Relaxed surfaces of Ba4SiBe3N2O6 (C2)

Miller indices refer to the conventional cell with roughly a = 10.7 Å, b = 5.5 Å, c = 14.7 Å, beta = 91.5°. A slab's termination, or an adsorbate's site, needn't be the most stable one. Unless it was free, the lattice is the bulk crystal's, which may come from another functional.

A (100) slab (16 Ba, 12 Be, 8 N, 24 O and 4 Si atoms), relaxed in r2SCAN+rVV10:
64
Lattice="5.4791 0 0 0 14.6721 0 0 0 24.7584" pbc="T T F"
Ba 0.105 14.102 7.954
Ba 2.687 4.003 8.09
Ba 5.394 6.835 8.136
Ba 2.653 11.038 8.053
N 2.89 13.888 8.481
O 5.431 4.216 8.556
O 2.653 6.586 8.602
O 5.387 11.385 8.552
N 1.396 1.745 8.725
O 4.144 1.744 8.665
O 1.274 8.968 8.883
O 4.018 8.981 8.883
Si 2.786 0.883 9.08
Be 0.032 2.635 9.113
Be 2.65 8.125 9.225
Be 5.388 9.844 9.201
Be 5.424 4.57 10.211
Be 0.031 11.798 10.175
Si 2.793 13.442 10.199
Be 2.667 6.171 10.262
N 1.422 12.59 10.634
O 1.304 5.371 10.709
O 4.056 5.386 10.684
N 2.883 0.419 10.795
O 5.407 3.024 10.802
O 4.154 12.648 10.751
O 2.661 7.713 10.889
O 5.396 10.279 10.855
Ba 0.097 0.454 11.359
Ba 5.415 7.722 11.402
Ba 2.734 3.094 11.505
Ba 2.703 10.28 11.49
Ba 5.443 4.236 13.268
Ba 5.473 11.422 13.254
Ba 2.676 6.794 13.356
Ba 2.836 14.063 13.4
O 2.657 4.238 13.903
O 5.401 6.804 13.869
O 1.414 1.868 14.007
O 4.043 9.145 14.049
O 2.668 11.493 13.957
N 0.144 14.097 13.963
N 4.161 1.927 14.124
O 1.316 9.131 14.074
Be 5.406 8.346 14.497
Be 2.684 9.947 14.547
Si 0.053 1.074 14.559
Be 2.77 2.719 14.583
Be 5.39 6.391 15.533
Be 2.649 4.673 15.558
Be 2.772 11.881 15.645
Si 0.046 13.634 15.678
O 1.278 5.536 15.876
O 4.014 5.548 15.876
N 4.136 12.771 16.033
O 1.405 12.773 16.093
O 2.648 3.131 16.207
O 5.393 7.931 16.157
O 2.691 10.301 16.202
N 0.151 0.629 16.277
Ba 2.654 7.681 16.622
Ba 5.393 3.478 16.705
Ba 5.426 10.514 16.669
Ba 2.845 0.414 16.805

A (20-1) slab (24 Ba, 18 Be, 12 N, 36 O and 6 Si atoms), relaxed in r2SCAN+rVV10 with the first 41 atoms held:
96
Lattice="5.4791 0 0 2.7395 15.4765 0 0 0 30.6887" pbc="T T F"
N 2.848 1.864 12.142
O 2.677 8.457 12.138
Ba 5.54 1.683 12.614
O 5.417 4.304 13.032
Be 5.42 5.965 12.987
O 4.055 10.606 13.107
O 6.783 10.605 13.115
Ba 2.725 12.99 13.109
Be 2.676 9.703 13.245
Be 2.676 7.488 13.554
Ba 2.725 4.201 13.69
O 1.304 6.586 13.684
O 4.055 6.585 13.692
Be 5.42 11.226 13.812
O 5.417 12.887 13.767
Ba 2.8 0.032 14.185
O 2.677 8.734 14.661
N 2.848 15.327 14.658
Ba 5.422 8.461 15.126
Be 5.516 12.713 15.437
O 5.407 11.053 15.505
O 1.389 2.127 15.648
N 4.126 2.143 15.689
Si 5.492 1.191 15.813
Ba 5.439 4.547 15.795
Ba 2.7 10.93 16.092
Si 2.753 14.285 16.073
O 4.129 13.349 16.238
N 6.865 13.333 16.198
Be 2.776 2.764 16.449
O 2.667 4.423 16.381
Ba 2.683 7.016 16.76
N 0.108 0.15 17.229
O 5.417 6.742 17.225
Ba 5.54 15.445 17.701
O 2.677 2.589 18.119
Be 2.681 4.251 18.074
O 4.043 8.891 18.202
O 6.794 8.892 18.195
Ba 5.465 11.275 18.196
Be 5.416 7.989 18.332
Ba 5.414 14.565 8.046
O 2.714 5.931 8.149
Be 2.71 7.43 8.231
O 4.08 12.355 8.33
O 6.73 12.364 8.301
Be 5.411 11.604 8.445
Ba 5.467 5.769 8.525
O 4.077 8.14 8.605
O 6.806 8.134 8.609
Be 5.439 8.856 8.675
O 2.65 14.686 8.75
Be 2.658 13.037 8.807
Ba 5.559 1.83 9.082
O 5.431 10.281 9.319
N 2.872 1.505 9.541
Ba 2.688 10.288 9.609
Be 2.763 14.464 10.423
O 2.644 12.816 10.517
N 1.323 3.757 10.59
O 4.119 3.811 10.576
Si 2.745 2.874 10.662
Ba 2.689 6.17 10.817
Si 2.772 0.519 11.003
Ba 5.432 12.65 11.113
N 4.152 15.034 11.135
O 6.877 15.063 11.244
O 5.416 6.116 11.266
Be 5.498 4.448 11.363
Ba 5.422 8.741 11.722
Ba 5.405 2.576 18.643
Be 5.412 5.783 18.632
O 1.292 4.859 18.734
O 4.049 4.876 18.721
O 2.711 11.16 18.829
Be 2.694 9.508 18.905
Ba 2.784 13.736 19.314
O 5.412 7.008 19.788
N 5.566 13.673 19.826
Ba 2.664 6.734 20.119
O 2.704 9.312 20.572
Be 2.812 10.931 20.567
O 3.979 0.497 20.817
Ba 2.594 2.77 20.962
N 1.218 0.228 21.114
Si 5.45 14.918 21.106
Be 5.389 1.097 21.247
Ba 5.46 9.314 21.155
O 6.928 11.621 21.229
Si 5.568 12.565 21.214
O 5.353 2.666 21.299
N 4.181 11.612 21.259
Ba 5.352 5.062 21.812
O 2.759 5.109 22.012
N 5.714 13.815 22.424
Ba 2.965 13.366 22.865

A (201) slab (24 Ba, 18 Be, 12 N, 36 O and 6 Si atoms), relaxed in r2SCAN+rVV10:
96
Lattice="5.4791 0 0 -2.7395 15.769 0 0 0 30.7321" pbc="T T F"
O 2.481 6.464 8.144
Ba -0.052 6.45 8.328
Ba 0.13 10.935 8.674
O -1.331 13.33 8.835
O -0.072 4.036 8.899
N 1.33 13.259 8.957
Be -0.067 2.497 9.068
Be 0.012 14.097 9.092
Ba 2.67 4.193 9.258
Be 2.676 1.071 9.436
O 1.308 1.826 9.437
O 4.049 1.81 9.431
N 2.92 10.877 9.42
Si 2.788 12.629 9.452
Ba 2.699 8.121 9.972
O -0.083 15.395 10.007
O -0.053 8.439 10.284
Ba 2.7 15.494 10.58
Si 2.784 11.005 11.184
N 2.899 12.753 11.237
O 1.296 6.295 11.431
O 4.05 6.296 11.411
Be -0.061 7.22 11.482
Ba -0.065 3.984 11.616
Be 0.034 9.419 11.679
Ba 0.101 12.852 11.748
N 1.387 10.375 11.874
O 2.672 4.025 12.039
O -1.353 10.372 11.962
Be 2.672 5.686 12.093
Ba 2.694 1.431 12.41
O -0.063 1.676 12.843
O -0.066 8.205 12.844
Ba 2.691 8.479 13.431
Be 2.674 4.181 13.735
O 1.405 15.21 13.735
O 2.679 5.855 13.792
N -1.326 15.266 13.791
Be 0.041 0.434 13.927
Ba 2.83 12.717 13.968
Be -0.061 2.622 14.273
Ba -0.059 6.003 14.287
O 1.301 3.568 14.416
O 4.052 3.568 14.415
N 0.141 12.847 14.487
Si 0.042 14.616 14.491
Ba -0.02 10.089 14.757
O -0.07 1.383 15.361
O 2.67 10.441 15.371
Ba 2.719 1.735 15.975
Si 0.042 12.977 16.241
N 0.141 14.746 16.246
O 1.313 8.256 16.317
O 4.041 8.256 16.316
Ba 2.68 5.821 16.445
Be 2.679 9.202 16.459
Be 2.78 11.39 16.805
Ba 2.83 14.876 16.764
O -0.061 5.969 16.94
N -1.326 12.327 16.941
Be -0.066 7.643 16.997
O 1.405 12.383 16.997
Ba -0.049 3.345 17.301
O 2.673 3.619 17.888
O 2.676 10.148 17.889
Ba -0.046 10.393 18.322
Be -0.068 6.138 18.639
O -0.068 7.799 18.693
O 1.387 1.452 18.77
N 4.127 1.449 18.858
Ba 0.101 14.741 18.984
Be 2.774 2.405 19.053
Ba 2.675 7.84 19.116
Be 2.679 4.604 19.251
O 1.31 5.528 19.321
O 4.036 5.529 19.301
Si 0.045 0.819 19.548
N 2.899 14.84 19.495
Ba 2.7 12.099 20.152
O 2.687 3.385 20.448
O -0.083 12.198 20.725
Ba -0.041 3.703 20.76
N 0.181 0.947 21.312
O -1.432 9.998 21.295
O 1.31 10.014 21.301
Be -0.063 10.753 21.297
Si 2.788 14.964 21.28
Ba -0.069 7.631 21.474
Be 0.012 13.496 21.64
Be 2.673 9.327 21.664
O 2.667 7.789 21.834
N 1.33 14.334 21.775
O -1.331 14.263 21.897
Ba 2.869 0.889 22.058
Ba 2.687 5.374 22.404
O -0.259 5.36 22.588

A (101) slab (24 Ba, 18 Be, 12 N, 36 O and 6 Si atoms), relaxed in r2SCAN+rVV10:
96
Lattice="5.4791 0 0 0 18.4306 0 0 0 28.3538" pbc="T T F"
O 1.438 1.182 8.129
N 4.089 1.15 8.206
Be 2.78 2.065 8.22
Be 5.403 11.147 8.375
O 1.248 10.324 8.451
O 4.083 10.317 8.452
Ba 2.874 17.241 8.466
Si 0.056 0.607 8.825
Ba 5.412 8.103 8.769
O 2.682 3.459 8.933
O 5.398 12.6 8.929
Be 2.664 9.747 9.055
N 0.182 17.324 9.198
Ba 2.669 12.53 9.271
Ba 0.011 3.531 9.429
O 2.657 8.174 9.416
Ba 2.707 5.705 10.369
Ba 5.431 14.686 10.41
N 0.148 1.129 10.552
O 5.416 6.13 10.701
O 2.665 10.398 10.703
O 2.67 15.107 10.672
Si 0.041 17.84 10.888
Ba 2.826 1.329 10.994
Be 2.661 8.756 11.013
Ba 5.404 10.625 11.14
N 4.126 17.378 11.697
O 4.048 8.347 11.82
O 1.286 8.354 11.832
Be 2.77 16.403 11.76
O 1.383 17.414 11.79
Be 5.411 7.415 11.872
Be 0.037 5.217 12.139
Be 2.671 14.223 12.126
O 4.139 4.179 12.22
N 1.392 4.242 12.252
O 1.293 13.314 12.313
O 4.037 13.305 12.307
Si 2.765 3.808 13.104
Ba 0.076 1.818 13.172
O 5.397 6.477 13.242
Ba 2.665 11.108 13.19
Be 5.401 12.956 13.162
O 2.674 15.549 13.198
N 2.863 2.101 13.595
O 5.401 11.334 13.642
Ba 5.426 16.017 13.696
Ba 2.71 7.03 13.764
Ba 2.71 17.903 14.59
Ba 5.426 8.916 14.657
O 5.401 13.599 14.711
N 2.863 4.402 14.758
O 5.397 0.025 15.112
Si 2.765 2.695 15.25
Ba 0.076 4.684 15.182
O 2.674 9.384 15.156
Be 5.401 11.977 15.191
Ba 2.665 13.825 15.164
O 1.293 11.619 16.041
O 4.037 11.628 16.047
N 1.392 2.261 16.102
O 4.139 2.324 16.133
Be 0.037 1.286 16.214
Be 2.671 10.71 16.228
O 1.286 16.58 16.522
O 4.048 16.586 16.534
Be 5.411 17.518 16.481
O 1.383 7.519 16.564
Be 2.77 8.53 16.594
N 4.126 7.555 16.657
Ba 5.404 14.308 17.214
Be 2.661 16.178 17.34
Ba 2.826 5.173 17.359
Si 0.041 7.093 17.465
O 5.416 0.373 17.653
O 2.67 9.826 17.682
O 2.665 14.536 17.651
N 0.148 5.374 17.802
Ba 5.431 10.247 17.943
Ba 2.707 0.797 17.985
Ba 0.011 2.972 18.925
O 2.657 16.76 18.938
Ba 2.669 12.403 19.083
N 0.182 7.61 19.156
Be 2.664 15.186 19.299
O 2.682 3.044 19.42
O 5.398 12.334 19.425
Si 0.056 5.896 19.529
Ba 5.412 16.83 19.584
Ba 2.874 7.692 19.888
O 1.248 14.609 19.903
O 4.083 14.616 19.901
Be 5.403 13.787 19.979
Be 2.78 4.438 20.134
N 4.089 5.353 20.147
O 1.438 5.32 20.225

A (001) slab (8 Ba, 6 Be, 4 N, 12 O and 2 Si atoms), relaxed in r2SCAN+rVV10:
32
Lattice="5.4791 0 0 -2.7395 5.3683 0 0 0 29.6182" pbc="T T F"
Ba -0.057 5.009 7.852
O 2.677 5.057 7.934
Be -0.063 0.95 8.809
O 1.313 1.425 9.426
O 4.044 1.419 9.429
Be 2.678 0.904 10.243
Ba 2.694 3.834 10.349
O -0.072 4.6 10.394
Ba -0.016 2.095 11.679
O 2.678 1.359 11.773
Be 0.047 5.079 12.021
N 1.397 4.497 12.806
O -1.33 4.467 12.852
Si 2.762 4.891 13.687
N 0.112 1.179 14.299
Ba 2.805 1.667 14.336
Ba 0.066 3.701 15.282
N 2.852 4.189 15.319
Si 0.022 0.477 15.931
O 1.41 0.901 16.766
N 4.136 0.871 16.812
Be 2.787 0.289 17.597
O -0.061 4.01 17.845
Ba 2.724 3.273 17.939
O 2.667 0.768 19.224
Ba -0.046 1.535 19.269
Be -0.062 4.464 19.375
O -1.427 3.944 20.193
O 1.305 3.949 20.189
Be 2.676 4.419 20.809
O -0.062 0.312 21.684
Ba 2.683 0.36 21.767

A (100) slab (24 Ba, 18 Be, 12 N, 36 O and 6 Si atoms), relaxed in r2SCAN+rVV10 with the first 36 atoms held:
96
Lattice="5.4791 0 0 0 14.6721 0 0 0 30.1245" pbc="T T F"
Ba 2.7 10.303 11.412
Ba 2.725 3.159 11.492
Ba 5.439 4.213 13.347
Ba 5.465 11.357 13.266
Ba 2.683 6.864 13.396
Ba 2.8 14.092 13.402
O 2.667 4.301 13.939
O 5.417 6.769 13.927
O 2.677 11.489 13.919
N 0.108 14.086 13.908
O 1.389 1.893 14.048
N 4.126 1.922 14.08
O 1.315 9.121 14.091
O 4.043 9.122 14.098
Si 0.013 1.072 14.527
Be 5.416 8.322 14.533
Be 2.681 9.946 14.537
Be 2.776 2.768 14.578
Be 2.776 11.904 15.546
Be 2.681 4.726 15.587
Be 5.416 6.351 15.592
Si 0.013 13.6 15.597
O 4.043 5.55 16.026
O 1.315 5.551 16.033
N 4.126 12.75 16.044
O 1.389 12.779 16.077
N 0.108 0.586 16.216
O 2.677 3.183 16.206
O 5.417 7.904 16.198
O 2.667 10.371 16.185
Ba 2.8 0.58 16.722
Ba 2.683 7.808 16.728
Ba 5.439 10.459 16.778
Ba 5.465 3.315 16.858
Ba 2.725 11.513 18.632
Ba 2.7 4.369 18.713
Ba 0.091 14.128 7.941
Ba 2.634 11.061 8.022
Ba 2.67 4.025 8.076
Ba 5.377 6.848 8.141
O 5.369 11.394 8.531
N 2.877 13.922 8.461
O 5.418 4.24 8.557
O 2.643 6.607 8.597
N 1.38 1.775 8.716
O 4.129 1.775 8.675
O 1.262 8.986 8.877
O 3.997 9.003 8.873
Si 2.767 0.911 9.076
Be 0.019 2.665 9.111
Be 2.637 8.142 9.212
Be 5.372 9.856 9.188
Be 5.417 4.592 10.223
Be 0.015 11.814 10.156
Si 2.777 13.464 10.176
Be 2.66 6.198 10.264
N 1.411 12.597 10.595
O 1.298 5.398 10.7
O 4.051 5.419 10.677
O 4.14 12.665 10.713
N 2.856 0.436 10.787
O 5.4 3.054 10.811
O 5.382 10.287 10.843
O 2.652 7.734 10.891
Ba 0.068 0.468 11.329
Ba 5.417 7.713 11.419
Ba 5.417 6.959 18.706
Ba 0.068 14.204 18.795
O 2.652 6.938 19.234
O 5.382 4.385 19.281
O 5.4 11.619 19.313
N 2.856 14.236 19.338
O 4.14 2.007 19.412
O 1.298 9.274 19.424
O 4.051 9.253 19.447
N 1.411 2.075 19.53
Si 2.777 1.208 19.948
Be 2.66 8.474 19.861
Be 5.417 10.08 19.901
Be 0.015 2.858 19.968
Be 5.372 4.816 20.936
Be 2.637 6.53 20.913
Be 0.019 12.008 21.013
Si 2.767 13.761 21.049
O 1.262 5.686 21.247
O 3.997 5.669 21.251
N 1.38 12.898 21.409
O 4.129 12.897 21.449
O 2.643 8.065 21.528
O 5.369 3.278 21.593
O 5.418 10.432 21.568
N 2.877 0.75 21.664
Ba 5.377 7.824 21.984
Ba 2.67 10.647 22.048
Ba 2.634 3.611 22.103
Ba 0.091 0.544 22.183
